Relaxed crystal structures

SrZnP2 (I-4m2), relaxed in r2SCAN+rVV10:
{"group": "I-4m2", "cell": {"a": 4.154, "c": 9.709}, "sites": [["Sr", "2a", 0, 0, 0], ["Zn", "2c", 0, 0.5, 0.25], ["P", "4e", 0, 0, 0.3851]]}

SrZnSb2 (P21/m), relaxed in r2SCAN+rVV10:
{"group": "P2_1/m", "cell": {"a": 4.417, "b": 4.379, "c": 11.403, "beta": 88.99}, "sites": [["Sr", "2e", 0.2612, 0.25, 0.2315], ["Zn", "2e", 0.7504, 0.25, 0.5], ["Sb", "2e", 0.7795, 0.25, 0.0022], ["Sb", "2e", 0.2442, 0.25, 0.6448]]}

SrZnAs2 (P21/m), relaxed in r2SCAN+rVV10:
{"group": "P2_1/m", "cell": {"a": 4.118, "b": 4.017, "c": 11.004, "beta": 88.17}, "sites": [["Sr", "2e", 0.2731, 0.25, 0.2229], ["Zn", "2e", 0.7499, 0.25, 0.5002], ["As", "2e", 0.8053, 0.25, 0.0046], ["As", "2e", 0.2382, 0.25, 0.6406]]}

SrZnAsP (P21/m), relaxed in r2SCAN+rVV10:
{"group": "P2_1/m", "cell": {"a": 4.042, "b": 3.953, "c": 10.86, "beta": 88.3}, "sites": [["Sr", "2e", 0.2704, 0.25, 0.2274], ["Zn", "2e", 0.7502, 0.25, 0.4999], ["As", "2e", 0.801, 0.25, 0.0043], ["P", "2e", 0.2399, 0.25, 0.6339]]}

SrZnAs2 (Imm2), relaxed in r2SCAN+rVV10:
{"group": "Imm2", "cell": {"a": 4.019, "b": 21.993, "c": 4.109}, "sites": [["Sr", "4d", 0, 0.1111, 0.97], ["Zn", "4d", 0, 0.2501, 0.4701], ["As", "4d", 0, 0.3204, 0.9701], ["As", "2a", 0, 0, 0.4577], ["As", "2b", 0, 0.5, 0.5678]]}

SrZnAsP (Imm2), relaxed in r2SCAN+rVV10:
{"group": "Imm2", "cell": {"a": 3.956, "b": 21.702, "c": 4.034}, "sites": [["Sr", "4d", 0, 0.1133, 0.97], ["Zn", "4d", 0, 0.25, 0.4692], ["P", "4d", 0, 0.3171, 0.9696], ["As", "2a", 0, 0, 0.4588], ["As", "2b", 0, 0.5, 0.5601]]}

SrZnAsP (Imm2), relaxed in HSE06:
{"group": "Imm2", "cell": {"a": 3.972, "b": 21.9, "c": 4.056}, "sites": [["Sr", "4d", 0, 0.1125, 0.97], ["Zn", "4d", 0, 0.25, 0.469], ["P", "4d", 0, 0.3172, 0.9694], ["As", "2a", 0, 0, 0.4573], ["As", "2b", 0, 0.5, 0.5621]]}

Sr2Zn2SbAs3 (Imm2), relaxed in r2SCAN+rVV10:
{"group": "Imm2", "cell": {"a": 4.161, "b": 22.1, "c": 4.133}, "sites": [["Sr", "4d", 0, 0.1158, 0.97], ["Zn", "4d", 0, 0.2501, 0.4698], ["As", "4d", 0, 0.3189, 0.9701], ["As", "2a", 0, 0, 0.4696], ["Sb", "2b", 0, 0.5, 0.5454]]}

Sr2Mg2SbAs3 (Imm2), relaxed in r2SCAN+rVV10:
{"group": "Imm2", "cell": {"a": 4.271, "b": 22.663, "c": 4.266}, "sites": [["Sr", "4d", 0, 0.1112, 0.97], ["Mg", "4d", 0, 0.25, 0.4711], ["As", "4d", 0, 0.3204, 0.9712], ["As", "2a", 0, 0, 0.4662], ["Sb", "2b", 0, 0.5, 0.5647]]}

SrMgSbAs (Imm2), relaxed in r2SCAN+rVV10:
{"group": "Imm2", "cell": {"a": 4.34, "b": 22.798, "c": 4.362}, "sites": [["Sr", "4d", 0, 0.1146, 0.97], ["Mg", "4d", 0, 0.2501, 0.4699], ["As", "4d", 0, 0.3187, 0.9699], ["Sb", "2a", 0, 0, 0.4658], ["Sb", "2b", 0, 0.5, 0.5163]]}

SrP (Immm), relaxed in r2SCAN:
{"group": "Immm", "cell": {"a": 4.565, "b": 7.964, "c": 6.631}, "sites": [["Sr", "4g", 0, 0.2722, 0], ["P", "4i", 0, 0, 0.3301]]}

SrAs (P63/mmc), relaxed in r2SCAN:
{"group": "P6_3/mmc", "cell": {"a": 4.887, "c": 11.99}, "sites": [["Sr", "2a", 0, 0, 0], ["Sr", "2c", "1/3", "2/3", 0.25], ["As", "4f", "1/3", "2/3", 0.6416]]}

SrCaAs2 (P63/mmc), relaxed in r2SCAN:
{"group": "P6_3/mmc", "cell": {"a": 4.694, "c": 12.066}, "sites": [["Sr", "2a", 0, 0, 0], ["Ca", "2c", "1/3", "2/3", 0.25], ["As", "4f", "1/3", "2/3", 0.6446]]}

BaSrAs2 (P63/mmc), relaxed in r2SCAN+rVV10:
{"group": "P6_3/mmc", "cell": {"a": 4.955, "c": 12.579}, "sites": [["Ba", "2a", 0, 0, 0], ["Sr", "2c", "1/3", "2/3", 0.25], ["As", "4f", "1/3", "2/3", 0.6482]]}
